Relaxed point defects in Ag2CdSiS4 (Pmn21)

Each is one defect in a periodic cell, named by the atoms that it adds and removes. Nearby atoms may have rearranged, and its site needn't be the most stable one. Unless it was free, the lattice is the bulk crystal's, which may come from another functional.

Ag in place of one S atom (Ag13Cd6S23Si6, charge +1), loosely relaxed in r2SCAN:
48
Lattice="0 7.0444 -6.6069 7.648 0 -6.6069 -7.648 -7.0444 -6.6069" pbc="T T T"
Ag -2.02 -1.227 -16.66
S 3.624 2.476 -14.497
S -1.74 -1.369 -14.157
S 1.687 -1.236 -14.156
S 0.12 -4.308 -14.097
Cd -3.875 -2.66 -13.409
Si 0.016 -2.315 -13.37
Cd 3.819 4.705 -13.278
Ag 2.155 1.006 -13.179
Ag -2.329 0.611 -12.843
S 0.011 -2.156 -11.249
S -3.749 -2.805 -10.832
S -2.002 -5.817 -10.689
S -5.514 1.196 -10.686
S 2.054 1.247 -10.724
S 5.535 1.237 -10.726
S 3.758 4.273 -10.747
S -2.083 1.28 -10.539
Si -3.764 -4.777 -10.056
Cd 0.132 -4.421 -10.122
Cd 0.042 2.691 -10.059
Ag -5.581 -1.267 -10.04
Si 3.807 2.278 -10.018
Si -3.852 2.358 -10
Ag 2.02 -1.184 -9.892
Ag 1.912 5.827 -9.91
Ag -1.987 -1.272 -9.845
S -3.654 -4.789 -7.887
S 3.785 2.118 -7.889
Ag -1.086 -4.316 -7.621
S -0.048 2.83 -7.501
S 1.658 -1.179 -7.427
S 5.948 -1.12 -7.409
S -1.786 -1.023 -7.369
S 1.751 5.853 -7.409
Cd -3.84 -2.445 -6.757
Si -0.075 -2.266 -6.784
Si 0.001 4.809 -6.735
Ag -5.706 -5.824 -6.578
Ag 1.702 1.253 -6.589
Ag 5.87 1.329 -6.599
Ag -2.035 1.456 -6.624
S -0.045 -2.156 -4.635
S 0.019 4.829 -4.61
S -3.855 -2.74 -4.222
S 2.146 1.221 -4.081
Cd 0.002 2.569 -3.46
Ag -2.021 -1.202 -3.291

Ag in place of one S atom (Ag13Cd6S23Si6, charge +3), loosely relaxed in r2SCAN:
48
Lattice="0 7.0444 -6.6069 7.648 0 -6.6069 -7.648 -7.0444 -6.6069" pbc="T T T"
Ag -1.995 -1.362 -16.575
S 3.464 2.39 -14.483
S 1.623 -1.287 -14.21
S 0.08 -4.314 -14.118
S -1.825 -1.352 -14.097
S 6.008 5.833 -14.052
Si -0.077 -2.292 -13.39
Cd -3.871 -2.711 -13.344
Cd 4.141 4.444 -13.109
Ag 2.383 0.697 -13.015
Ag -2.242 0.713 -12.87
S 0.117 -2.28 -11.259
S -2.107 -6.019 -10.791
Cd 0.007 -4.723 -10.764
S -3.645 -2.84 -10.792
S -5.443 1.086 -10.73
S 2.043 1.261 -10.676
S 5.524 1.258 -10.709
S 3.71 4.258 -10.65
S -2.02 1.328 -10.548
Si -3.751 -4.841 -10.12
Ag -5.524 -1.383 -10.054
Ag -1.881 -1.165 -10.078
Ag 2.186 -1.134 -9.991
Si -3.845 2.293 -9.964
Si 3.798 2.265 -9.955
Cd 0.078 2.72 -9.988
Ag 2.005 5.924 -9.792
S -3.526 -4.9 -7.944
Ag -2.181 -2.927 -7.775
S 3.773 2.087 -7.832
S 2.041 -1.349 -7.469
S -1.397 -0.707 -7.519
S -0.016 2.759 -7.436
S 1.804 5.817 -7.345
Ag 1.727 1.019 -6.695
Ag 5.88 1.236 -6.68
Si 0.057 4.768 -6.715
Ag -5.77 -5.847 -6.605
Ag -2.201 1.611 -6.558
Cd -4.745 -3.121 -6.479
Si 0.265 -1.313 -6.444
S 0.028 4.836 -4.594
S 0.004 -1.967 -4.518
S -3.778 -2.813 -4.209
S 2.118 1.231 -4.123
Cd 0.011 2.571 -3.504
Ag -2.105 -1.133 -3.294

Ag in place of one S atom (Ag13Cd6S23Si6, charge -1), loosely relaxed in r2SCAN:
48
Lattice="0 7.0444 -6.6069 7.648 0 -6.6069 -7.648 -7.0444 -6.6069" pbc="T T T"
S 0.004 -2.144 -17.797
Ag -2.068 -1.168 -16.552
Cd 0.161 1.714 -16.17
S 3.563 2.296 -14.54
S 0.098 -4.438 -14.197
S -1.718 -1.512 -14.07
S 1.729 -1.348 -13.97
Ag 1.266 1.23 -13.668
Cd 3.686 4.582 -13.442
Cd -3.909 -2.694 -13.32
Si 0.056 -2.501 -13.308
Ag -1.536 0.412 -12.614
S 0.091 -2.713 -11.213
S 1.96 1.368 -10.95
S -2.133 -5.884 -10.912
S -5.283 1.071 -10.898
S 3.761 4.315 -10.856
S -3.697 -2.728 -10.777
S 3.655 -2.717 -10.779
S 5.45 1.265 -10.79
S -1.898 1.453 -10.492
Si -3.707 -4.734 -10.076
Si -3.805 2.343 -10.052
Si 3.707 2.316 -10.144
Cd 0.108 3.026 -10.147
Ag 1.538 -0.979 -9.971
Ag -5.59 -1.27 -9.856
Ag -1.562 -1.502 -9.785
Ag 2.168 5.965 -9.811
S 3.671 2.173 -8.01
S -3.486 -4.785 -7.945
S 0.022 2.901 -7.525
S 5.88 -1.178 -7.403
S 1.571 -1.149 -7.434
S -1.829 -0.835 -7.402
Ag -0.942 -4.25 -7.348
S 1.761 5.887 -7.345
Ag 5.748 1.308 -6.795
Ag -5.547 -5.671 -6.738
Cd -3.686 -2.493 -6.717
Ag -1.963 1.602 -6.681
Si -0.008 4.853 -6.719
Si -0.229 -2.106 -6.57
Ag 1.691 1.229 -6.559
S -0.009 -1.671 -4.444
S 2.13 1.335 -4.064
Cd -0.072 2.595 -3.532
Ag -2.22 -1.191 -3.296

Ag in place of one S atom (Ag13Cd6S23Si6, charge -3), loosely relaxed in r2SCAN:
48
Lattice="0 7.0444 -6.6069 7.648 0 -6.6069 -7.648 -7.0444 -6.6069" pbc="T T T"
S 0 -2.09 -17.789
Ag -2.109 -1.198 -16.573
S 3.418 2.365 -14.454
S 0.11 -4.357 -14.181
S -1.755 -1.437 -14.121
S 1.815 -1.339 -14.146
Ag 1.195 1.181 -13.755
Si 0.079 -2.357 -13.431
Cd -3.867 -2.644 -13.284
Cd 3.647 4.625 -13.341
Ag -1.23 0.46 -12.58
S 0.112 -2.332 -11.361
Cd 0.018 2.589 -11.37
S -2.208 -5.936 -10.936
S -5.444 1.201 -10.844
S 2.198 1.172 -10.832
S 3.719 4.275 -10.774
S -3.659 -2.768 -10.742
S 5.574 1.304 -10.684
S -2.059 1.237 -10.24
Si -3.755 -4.789 -10.074
Ag -5.523 -1.193 -10.02
Si -3.822 2.292 -9.971
Si 3.779 2.272 -10.038
Ag 1.878 -1.162 -9.844
Ag 2.058 5.967 -9.779
Cd 0.062 -4.778 -9.736
Ag -1.491 -2.298 -9.317
S -3.539 -4.877 -7.944
S 3.695 2.197 -7.902
S -0.055 2.956 -7.611
Ag -0.946 -4.193 -7.357
S 5.854 -1.153 -7.353
S 1.531 -1.097 -7.356
S -1.923 -0.653 -7.251
S 1.75 5.891 -7.301
Ag 5.805 1.35 -6.78
Ag -5.58 -5.684 -6.7
Cd -3.627 -2.538 -6.731
Si -0.031 4.82 -6.715
Si -0.355 -1.999 -6.589
Ag 1.555 1.331 -6.625
Ag -2.025 1.791 -6.599
S 0.013 -1.886 -4.42
S -3.9 -2.765 -4.157
S 2.081 1.314 -4.1
Cd -0.007 2.674 -3.505
Ag -2.109 -1.209 -3.262

Ag in place of one S atom (Ag13Cd6S23Si6, charge +2, atomic moments summing to 0.6 μB), loosely relaxed in r2SCAN:
48
Lattice="0 7.0444 -6.6069 7.648 0 -6.6069 -7.648 -7.0444 -6.6069" pbc="T T T"
Ag -1.977 -1.378 -16.612
S 3.514 2.374 -14.48
S 1.631 -1.293 -14.228
S 0.095 -4.329 -14.139
S -1.822 -1.38 -14.125
Si -0.066 -2.312 -13.417
Cd -3.892 -2.718 -13.342
Cd 4.026 4.51 -13.137
Ag 2.404 0.693 -13.03
Ag -2.245 0.648 -12.846
S 0.13 -2.271 -11.292
S -2.078 -6.01 -10.776
Cd 0.023 -4.698 -10.758
S -3.608 -2.846 -10.79
S -5.45 1.09 -10.724
S 2.038 1.269 -10.696
S 5.506 1.255 -10.711
S 3.703 4.272 -10.649
S -2.029 1.298 -10.545
Si -3.732 -4.842 -10.102
Ag -5.499 -1.389 -10.079
Cd 0.055 2.759 -10.064
Ag -1.811 -1.204 -9.986
Ag 2.144 -1.109 -9.953
Si -3.836 2.288 -9.96
Si 3.787 2.276 -9.969
Ag 1.93 5.914 -9.799
S -3.527 -4.944 -7.929
S 3.771 2.087 -7.842
Ag -2.139 -3.015 -7.731
S 1.911 -1.524 -7.515
S -1.488 -0.772 -7.481
S -0.029 2.799 -7.499
S 5.977 -1.187 -7.403
S 1.798 5.833 -7.339
Ag 1.724 1.061 -6.707
Ag 5.881 1.261 -6.672
Si 0.037 4.777 -6.735
Ag -5.71 -5.823 -6.609
Ag -2.161 1.556 -6.576
Cd -4.674 -3.071 -6.475
Si 0.271 -0.947 -6.318
S 0.051 4.805 -4.604
S -0.028 -1.991 -4.507
S -3.789 -2.807 -4.178
S 2.159 1.227 -4.122
Cd 0.014 2.522 -3.543
Ag -2.06 -1.135 -3.266

Ag in place of one S atom (Ag13Cd6S23Si6, charge -2, atomic moments summing to 0.6 μB), loosely relaxed in r2SCAN:
48
Lattice="0 7.0444 -6.6069 7.648 0 -6.6069 -7.648 -7.0444 -6.6069" pbc="T T T"
S -0.006 -2.097 -17.792
Ag -2.1 -1.219 -16.541
S 3.406 2.37 -14.454
S 0.116 -4.394 -14.156
S -1.769 -1.479 -14.072
S 1.747 -1.318 -14.125
Ag 1.209 1.197 -13.677
Si 0.057 -2.408 -13.4
Cd -3.917 -2.662 -13.282
Cd 3.668 4.631 -13.337
Ag -1.325 0.522 -12.685
S 0.134 -2.379 -11.309
Cd 0.017 2.493 -11.339
S 2.234 1.17 -10.856
S -2.133 -5.903 -10.821
S -5.483 1.192 -10.789
S 3.729 4.286 -10.769
S -3.671 -2.77 -10.728
S 5.602 1.314 -10.687
S -2.1 1.17 -10.279
Si -3.752 -4.777 -10.027
Ag -5.547 -1.225 -10.003
Si -3.823 2.284 -9.964
Si 3.806 2.279 -10.037
Cd 0.075 -4.673 -9.866
Ag 1.952 -1.152 -9.888
Ag 1.966 5.902 -9.823
Ag -1.55 -2.201 -9.326
S -3.543 -4.818 -7.892
S 3.727 2.182 -7.9
S -0.073 2.945 -7.627
Ag -0.929 -4.181 -7.411
S 5.857 -1.143 -7.366
S 1.585 -1.017 -7.404
S 1.733 5.881 -7.333
S -1.95 -0.661 -7.234
Ag -5.577 -5.725 -6.658
Cd -3.727 -2.474 -6.709
Si -0.28 -1.947 -6.749
Ag 5.797 1.332 -6.691
Si -0.042 4.81 -6.72
Ag 1.577 1.404 -6.593
Ag -2.041 1.803 -6.591
S -0.009 -2.009 -4.566
S -3.841 -2.773 -4.149
S 2.116 1.284 -4.075
Cd 0.023 2.672 -3.493
Ag -2.018 -1.183 -3.277

Cd in place of one S atom (Ag12Cd7S23Si6, charge +2), relaxed in r2SCAN:
48
Lattice="0 7.0444 -6.6069 7.648 0 -6.6069 -7.648 -7.0444 -6.6069" pbc="T T T"
Ag -2.05 -1.361 -16.558
S 3.599 2.446 -14.527
S 0.079 -4.282 -14.085
S -1.705 -1.288 -14.088
S 1.753 -1.274 -14.145
Cd 0.049 2.459 -13.945
Cd -3.823 -2.642 -13.366
Si 0.041 -2.283 -13.355
Cd 3.894 4.65 -13.26
Ag 2.307 0.88 -13.102
Ag -2.155 0.882 -13.033
S 0.049 -2.184 -11.222
S -3.692 -2.821 -10.805
S 3.707 4.257 -10.754
S -2.113 -5.964 -10.709
Cd -0.011 -4.619 -10.738
S -5.505 1.131 -10.727
S 2.028 1.241 -10.691
S 5.516 1.228 -10.739
S -2.075 1.285 -10.611
Si -3.783 -4.788 -10.04
Ag -5.558 -1.332 -10.036
Si -3.867 2.334 -10.046
Si 3.799 2.275 -10.018
Cd 0.016 2.688 -9.971
Ag -1.946 -1.209 -9.887
Ag 2.015 -1.174 -9.84
Ag 1.997 5.911 -9.837
S -3.688 -4.819 -7.891
S 3.816 2.154 -7.89
S -1.753 -1.13 -7.388
S 1.723 -1.134 -7.356
S 5.963 -1.143 -7.408
S -0.095 2.776 -7.438
S 1.76 5.8 -7.365
Cd -3.803 -2.57 -6.75
Si 0 4.777 -6.705
Ag -5.705 -5.825 -6.647
Si -0.018 -2.046 -6.588
Ag 1.788 1.327 -6.588
Ag 5.876 1.299 -6.595
Ag -2.123 1.385 -6.628
S 0.001 4.836 -4.58
S -0.045 -2.08 -4.488
S -3.887 -2.75 -4.215
S 2.106 1.242 -4.087
Cd -0.021 2.569 -3.463
Ag -2.13 -1.176 -3.266

Cd in place of one S atom (Ag12Cd7S23Si6, charge -2), loosely relaxed in r2SCAN:
48
Lattice="0 7.0444 -6.6069 7.648 0 -6.6069 -7.648 -7.0444 -6.6069" pbc="T T T"
S -0.066 -2.099 -17.772
Ag -2.194 -1.232 -16.542
S 3.404 2.294 -14.45
S 0.107 -4.38 -14.102
S -1.784 -1.415 -14.079
S 1.741 -1.374 -14.12
Si 0.008 -2.38 -13.368
Ag 1.365 1.038 -13.424
Cd -3.935 -2.628 -13.314
Cd 3.645 4.569 -13.338
Ag -1.291 0.596 -12.674
S 0.008 -2.362 -11.275
Cd 0.114 2.555 -11.328
S -2.236 -5.966 -10.939
S -5.39 1.104 -10.925
S -3.708 -2.767 -10.772
S 3.673 4.222 -10.776
S 2.223 1.071 -10.74
S 5.599 1.292 -10.682
S -2.04 1.276 -10.275
Si -3.723 -4.765 -10.052
Cd 0.082 -4.793 -10.093
Ag -5.595 -1.24 -10
Si -3.868 2.246 -9.965
Si 3.799 2.231 -10.014
Ag 1.882 -1.279 -9.781
Ag 2.023 5.922 -9.782
Ag -1.838 -1.289 -9.746
S -3.381 -4.768 -7.926
S 3.737 2.197 -7.883
Cd -0.532 -4.243 -7.629
S -0.046 2.907 -7.58
S 5.824 -1.21 -7.358
S 1.602 -1 -7.305
S 1.695 5.894 -7.303
S -1.926 -0.79 -7.24
Ag -5.454 -5.655 -6.799
Ag 5.815 1.266 -6.793
Cd -3.755 -2.517 -6.688
Si -0.06 4.784 -6.698
Si -0.226 -1.978 -6.601
Ag -2.022 1.705 -6.611
Ag 1.634 1.43 -6.486
S -0.028 -1.949 -4.432
S -3.901 -2.808 -4.136
S 2.088 1.32 -3.981
Cd -0.015 2.691 -3.443
Ag -2.124 -1.187 -3.252

Cd in place of one S atom (Ag12Cd7S23Si6, charge -4), loosely relaxed in r2SCAN:
48
Lattice="0 7.0444 -6.6069 7.648 0 -6.6069 -7.648 -7.0444 -6.6069" pbc="T T T"
S -0.013 -2.136 -17.781
Ag -2.079 -1.218 -16.512
S 3.361 2.26 -14.369
S 0.141 -4.267 -14.192
S -1.737 -1.381 -14.052
S 1.878 -1.348 -13.941
Ag 1.103 1.011 -13.549
Cd 3.865 4.537 -13.369
Si 0.088 -2.289 -13.349
Cd -3.846 -2.555 -13.152
Ag -1.66 0.891 -12.875
S -0.079 -2.338 -11.268
Cd -0.092 2.598 -11.345
S -2.269 -6.028 -11.124
S -5.553 1.191 -10.779
S 3.733 4.301 -10.798
S 2.101 1.239 -10.728
S 5.503 1.273 -10.684
S -3.88 -2.961 -10.621
S 3.639 -2.771 -10.624
S -2.209 1.187 -10.316
Si -3.893 -5.066 -10.151
Cd -0.165 -4.733 -10.02
Si 3.748 2.319 -10.038
Si -3.92 2.288 -9.885
Ag -5.675 -1.167 -9.816
Ag 1.745 -1.167 -9.85
Ag 2.053 5.911 -9.665
Ag -2.03 -2.142 -9.147
S -3.713 -5.698 -8.182
S 3.8 2.35 -7.912
S -0.118 2.997 -7.666
Cd -0.559 -3.989 -7.543
S -1.292 -0.401 -7.45
S 5.943 -1.127 -7.423
S 2.028 -0.895 -7.336
S 1.765 5.933 -7.203
Ag 5.886 1.352 -6.918
Ag 1.647 1.559 -6.751
Si 0.134 -1.756 -6.67
Si 0.009 4.829 -6.719
Ag -5.52 -5.386 -6.582
Cd -3.094 -3.102 -6.582
Ag -2.083 1.809 -6.545
S 0.087 -1.883 -4.453
S 1.919 1.182 -4.279
Cd -0.038 2.621 -3.52
Ag -2.086 -1.303 -3.343

Cd in place of one S atom (Ag12Cd7S23Si6, charge +1, atomic moments summing to 0.6 μB), relaxed in r2SCAN:
48
Lattice="0 7.0444 -6.6069 7.648 0 -6.6069 -7.648 -7.0444 -6.6069" pbc="T T T"
Ag -2.056 -1.318 -16.524
S 3.639 2.41 -14.548
S 0.064 -4.322 -14.111
S -1.697 -1.326 -14.053
S 1.748 -1.315 -14.103
Cd 0.059 2.534 -14.136
Cd -3.828 -2.632 -13.33
Si 0.041 -2.35 -13.324
Cd 3.842 4.648 -13.311
Ag -2.084 0.904 -13.057
Ag 2.26 0.903 -13.129
S 0.06 -2.334 -11.2
S -2.172 -5.974 -10.808
S -3.692 -2.799 -10.777
S -5.419 1.089 -10.82
S 3.726 4.268 -10.786
S 5.491 1.235 -10.731
S 2.002 1.258 -10.707
S -2.013 1.291 -10.625
Cd 0.018 -4.753 -10.351
Si -3.779 -4.787 -10.054
Si -3.834 2.3 -10.071
Ag -5.577 -1.318 -9.992
Si 3.772 2.291 -10.035
Cd 0.022 2.781 -10.004
Ag -1.852 -1.226 -9.878
Ag 1.966 -1.18 -9.832
Ag 2.051 5.925 -9.831
S -3.648 -4.819 -7.909
S 3.77 2.188 -7.911
S -0.094 2.799 -7.453
S 5.945 -1.151 -7.409
S -1.74 -1.112 -7.368
S 1.758 5.808 -7.358
S 1.707 -1.099 -7.335
Cd -3.765 -2.563 -6.764
Ag -5.699 -5.798 -6.71
Ag 5.827 1.296 -6.669
Si -0.008 4.789 -6.707
Ag 1.759 1.341 -6.562
Ag -2.077 1.351 -6.628
Si -0.016 -2.102 -6.539
S -0.011 4.855 -4.58
S -0.049 -1.96 -4.418
S -3.908 -2.774 -4.225
S 2.083 1.273 -4.069
Cd -0.052 2.59 -3.465
Ag -2.206 -1.182 -3.261

Cd in place of one S atom (Ag12Cd7S23Si6, charge -1, atomic moments summing to 0.5 μB), loosely relaxed in r2SCAN:
48
Lattice="0 7.0444 -6.6069 7.648 0 -6.6069 -7.648 -7.0444 -6.6069" pbc="T T T"
S -0.055 -2.113 -17.784
Ag -2.16 -1.265 -16.529
S 3.413 2.308 -14.44
S 0.112 -4.402 -14.08
S -1.789 -1.443 -14.053
S 1.72 -1.367 -14.076
Si -0.002 -2.41 -13.353
Ag 1.402 1.063 -13.367
Cd -3.969 -2.644 -13.328
Cd 3.672 4.591 -13.339
Ag -1.274 0.586 -12.686
S -0.006 -2.336 -11.232
Cd 0.12 2.503 -11.193
S -2.175 -5.942 -10.848
S -3.736 -2.776 -10.775
S -5.448 1.117 -10.844
S 2.246 1.076 -10.766
S 3.684 4.234 -10.78
S 5.616 1.288 -10.696
S -2.083 1.271 -10.327
Cd 0.044 -4.729 -10.225
Si -3.739 -4.756 -10.022
Ag -5.613 -1.271 -9.957
Si 3.828 2.245 -10.022
Si -3.889 2.279 -9.951
Ag -1.901 -1.259 -9.788
Ag 1.911 -1.261 -9.802
Ag 1.969 5.884 -9.818
S -3.403 -4.759 -7.898
S 3.746 2.18 -7.894
Cd -0.546 -4.287 -7.575
S -0.05 2.918 -7.623
S 5.835 -1.187 -7.369
S 1.629 -0.967 -7.34
S -1.932 -0.792 -7.285
S 1.695 5.9 -7.33
Ag -5.465 -5.687 -6.737
Cd -3.767 -2.501 -6.684
Si -0.2 -1.946 -6.718
Ag 5.795 1.271 -6.727
Si -0.057 4.789 -6.714
Ag -1.995 1.704 -6.616
Ag 1.616 1.462 -6.495
S -0.041 -2.026 -4.547
S -3.888 -2.788 -4.132
S 2.112 1.29 -3.995
Cd 0.007 2.677 -3.442
Ag -2.06 -1.188 -3.268

Cd in place of one S atom (Ag12Cd7S23Si6, charge -3, atomic moments summing to 0.5 μB), loosely relaxed in r2SCAN:
48
Lattice="0 7.0444 -6.6069 7.648 0 -6.6069 -7.648 -7.0444 -6.6069" pbc="T T T"
S 0.002 -2.135 -17.803
Ag -2.08 -1.239 -16.552
S 3.363 2.332 -14.423
S 0.121 -4.312 -14.196
S -1.712 -1.402 -14.098
S 1.909 -1.367 -14.052
Si 0.122 -2.324 -13.413
Ag 1.26 1.025 -13.397
Cd 3.743 4.607 -13.371
Cd -3.821 -2.607 -13.231
Ag -1.498 0.726 -12.792
S 0.07 -2.315 -11.332
Cd -0.129 2.586 -11.261
S -2.261 -6 -11.008
S -5.55 1.188 -10.797
S 3.722 4.283 -10.802
S -3.765 -2.862 -10.694
S 3.707 -2.787 -10.733
S 2.104 1.206 -10.738
S 5.509 1.286 -10.721
S -2.192 1.15 -10.299
Si -3.834 -4.917 -10.083
Cd -0.105 -4.689 -10.047
Si 3.75 2.296 -10.045
Ag -5.594 -1.194 -9.932
Si -3.908 2.282 -9.943
Ag 1.892 -1.187 -9.811
Ag 2.063 5.92 -9.743
Ag -1.689 -2.217 -9.321
S -3.611 -5.141 -7.997
S 3.756 2.266 -7.915
S -0.084 2.973 -7.679
Cd -0.556 -4.127 -7.515
S 5.899 -1.132 -7.377
S 1.762 -0.924 -7.304
S -1.685 -0.603 -7.271
S 1.775 5.882 -7.278
Ag 5.849 1.355 -6.825
Ag -5.646 -5.693 -6.661
Cd -3.346 -2.705 -6.742
Si -0.012 4.813 -6.734
Si -0.082 -1.858 -6.565
Ag 1.616 1.523 -6.631
Ag -2.05 1.816 -6.622
S 0.007 -1.898 -4.379
S 1.999 1.232 -4.15
Cd -0.05 2.627 -3.523
Ag -2.163 -1.206 -3.273

Cd in place of one Ag atom (Ag11Cd7S24Si6, charge +1), loosely relaxed in r2SCAN:
48
Lattice="0 7.0444 -6.6069 7.648 0 -6.6069 -7.648 -7.0444 -6.6069" pbc="T T T"
S 2.071 1.211 -17.359
Ag -2.04 -1.258 -16.51
S 3.8 2.178 -14.53
S -0.023 -4.283 -14.093
S -0.001 2.798 -14.093
S -1.702 -1.231 -14.023
S 1.752 -1.23 -14.023
Cd 3.836 4.446 -13.379
Cd -3.77 -2.604 -13.346
Si 0.03 -2.269 -13.314
Ag -1.764 1.206 -13.187
Ag 1.786 1.225 -13.221
S 0.03 -2.208 -11.196
S -3.833 -2.805 -10.784
S 3.82 4.235 -10.811
S -2.11 -5.855 -10.694
S -2.094 1.181 -10.712
S 2.085 1.2 -10.727
S 5.542 1.191 -10.717
Cd 0.004 2.575 -10.071
Si -3.844 -4.788 -10.039
Cd -0.049 -4.445 -10.028
Si -3.808 2.266 -10.044
Si 3.811 2.26 -10.039
Ag -2.001 -1.262 -9.905
Ag -5.631 -1.23 -9.911
Ag 2.03 -1.201 -9.884
Ag 2.033 5.806 -9.946
S -3.779 -4.814 -7.875
S 3.773 2.206 -7.903
S 0.01 2.822 -7.497
S -1.695 -1.176 -7.422
S 1.752 -1.213 -7.392
S 5.917 -1.187 -7.419
S 1.75 5.835 -7.419
Cd -5.788 -5.809 -6.687
Cd -3.759 -2.505 -6.735
Si 0.016 -2.26 -6.716
Si -0.023 4.79 -6.719
Ag 1.758 1.217 -6.594
Ag 5.734 1.237 -6.59
Ag -1.812 1.274 -6.61
S -0.009 -2.205 -4.589
S 0 4.869 -4.595
S -3.847 -2.804 -4.193
S 2.066 1.207 -4.075
Cd -0.041 2.586 -3.505
Ag -2.033 -1.244 -3.309

Cd in place of one Si atom (Ag12Cd7S24Si5, charge -2), loosely relaxed in r2SCAN:
48
Lattice="0 7.0444 -6.6069 7.648 0 -6.6069 -7.648 -7.0444 -6.6069" pbc="T T T"
Ag -2.04 -1.225 -16.488
S 3.837 2.319 -14.549
S -0.01 2.418 -14.228
S -0.026 -4.285 -14.1
S -1.758 -1.263 -14.002
S 1.691 -1.267 -14.022
S 6.002 5.868 -13.949
Cd 3.837 4.58 -13.405
Cd -3.81 -2.616 -13.336
Si -0.017 -2.303 -13.323
Ag 1.906 1.194 -13.256
Ag -1.867 1.187 -13.173
S 0.008 -2.259 -11.203
S -7.625 -2.194 -11.126
S -2.14 -5.872 -10.753
S -3.852 -2.842 -10.803
S -5.494 1.175 -10.757
S 2.087 1.273 -10.758
S 3.851 4.261 -10.827
S -2.052 1.228 -10.701
S 5.542 1.189 -10.682
Cd 0.017 -4.541 -10.061
Si -3.796 2.28 -10.059
Si 3.822 2.292 -10.058
Si -3.845 -4.811 -10.024
Ag -2.028 -1.252 -9.968
Ag 2.093 -1.175 -9.989
Cd 0.005 2.655 -9.976
Ag -5.582 -1.203 -9.887
Ag 2.09 5.817 -9.817
S -3.842 -4.863 -7.908
S 3.811 2.238 -7.932
S -2.019 -1.039 -7.527
S 2.002 -1.026 -7.538
S 0.004 2.792 -7.37
S 1.789 5.831 -7.304
Cd -3.8 -2.561 -6.823
Cd 0.001 -2.303 -6.72
Si 0.043 4.781 -6.654
Ag -5.853 -5.792 -6.623
Ag 1.817 1.24 -6.569
Ag -1.895 1.262 -6.577
Ag 5.772 1.252 -6.625
S -3.843 -2.821 -4.274
S 0.004 -2.107 -4.232
S 2.065 1.19 -4.07
Cd -0.024 2.559 -3.455
Ag -2.116 -1.258 -3.224

Cd in place of one Si atom (Ag12Cd7S24Si5, charge -1, atomic moments summing to 0.8 μB), loosely relaxed in r2SCAN:
48
Lattice="0 7.0444 -6.6069 7.648 0 -6.6069 -7.648 -7.0444 -6.6069" pbc="T T T"
S 0.01 -2.184 -17.733
Ag -2.058 -1.249 -16.487
S 3.82 2.328 -14.543
S -0.02 2.414 -14.212
S -0.013 -4.286 -14.091
S -1.753 -1.267 -14.003
S 1.69 -1.257 -14.028
S 6.013 5.876 -13.973
Cd 3.87 4.595 -13.398
Cd -3.811 -2.62 -13.335
Si -0.009 -2.303 -13.318
Ag 1.918 1.202 -13.27
Ag -1.87 1.174 -13.179
S 0.023 -2.253 -11.192
S -2.139 -5.891 -10.756
S -3.852 -2.844 -10.799
S -5.493 1.189 -10.752
S 2.081 1.258 -10.76
S 3.818 4.254 -10.823
S -2.036 1.243 -10.697
S 5.545 1.197 -10.682
Cd -0.004 -4.553 -10.073
Si -3.793 2.285 -10.056
Si 3.818 2.28 -10.052
Si -3.837 -4.817 -10.032
Ag -2.027 -1.25 -9.981
Ag 2.094 -1.168 -9.987
Ag -5.588 -1.2 -9.901
Cd 0.026 2.65 -9.95
Ag 2.091 5.825 -9.817
S -3.822 -4.867 -7.907
S 3.803 2.223 -7.926
S 1.983 -1.051 -7.533
S -2.032 -1.024 -7.538
S 0.005 2.785 -7.36
S 1.789 5.833 -7.306
Cd -3.816 -2.553 -6.835
Cd -0.037 -2.296 -6.72
Si 0.046 4.779 -6.651
Ag -5.837 -5.787 -6.623
Ag 1.836 1.223 -6.574
Ag -1.907 1.268 -6.573
Ag 5.78 1.258 -6.627
S -3.828 -2.806 -4.273
S 0.009 -2.101 -4.229
S 2.06 1.189 -4.07
Cd -0.021 2.573 -3.446
Ag -2.116 -1.269 -3.242

Si in place of one S atom (Ag12Cd6S23Si7, charge -2), loosely relaxed in r2SCAN:
48
Lattice="0 7.0444 -6.6069 7.648 0 -6.6069 -7.648 -7.0444 -6.6069" pbc="T T T"
S 2.072 1.195 -17.3
Ag -2.072 -1.218 -16.495
S 3.629 2.222 -14.45
S -0.07 -4.212 -14.133
S -1.767 -1.237 -13.991
Si -0.219 2.894 -13.993
S 1.81 -1.299 -13.909
Ag 1.366 1.127 -13.421
Cd 3.821 4.497 -13.366
Cd -3.855 -2.556 -13.264
Si 0.035 -2.239 -13.323
Ag -1.612 1.092 -13.024
S -0.027 -2.265 -11.195
S 7.624 4.88 -11.197
Cd 0.079 2.467 -11.101
S -2.154 -5.861 -10.766
S 3.776 4.247 -10.795
S -3.884 -2.821 -10.715
S 2.23 1.105 -10.729
S 5.598 1.24 -10.684
S -2.111 1.072 -10.473
Si -3.895 -4.847 -10.039
Si -3.832 2.218 -9.973
Si 3.84 2.267 -10.022
Cd -0.054 -4.502 -9.87
Ag 2.043 -1.337 -9.944
Ag -5.689 -1.193 -9.781
Ag 2.074 5.899 -9.783
Ag -2.011 -1.433 -9.715
S -4.023 -5.048 -7.96
S 3.823 2.276 -7.892
S -0.059 2.926 -7.692
S 5.902 -1.166 -7.399
S 1.863 -1.023 -7.415
S -1.644 -0.92 -7.294
S 1.728 5.886 -7.312
Si 0.105 -2.022 -6.668
Ag 1.667 1.443 -6.709
Si -0.018 4.774 -6.735
Cd -2.69 -3.267 -6.642
Ag 5.806 1.26 -6.623
Ag -1.838 1.53 -6.595
Ag -6.026 -5.742 -6.53
S 0.078 -2.029 -4.498
S -3.776 -2.906 -4.277
S 2.032 1.202 -4.223
Cd 0.028 2.62 -3.463
Ag -2.075 -1.257 -3.3
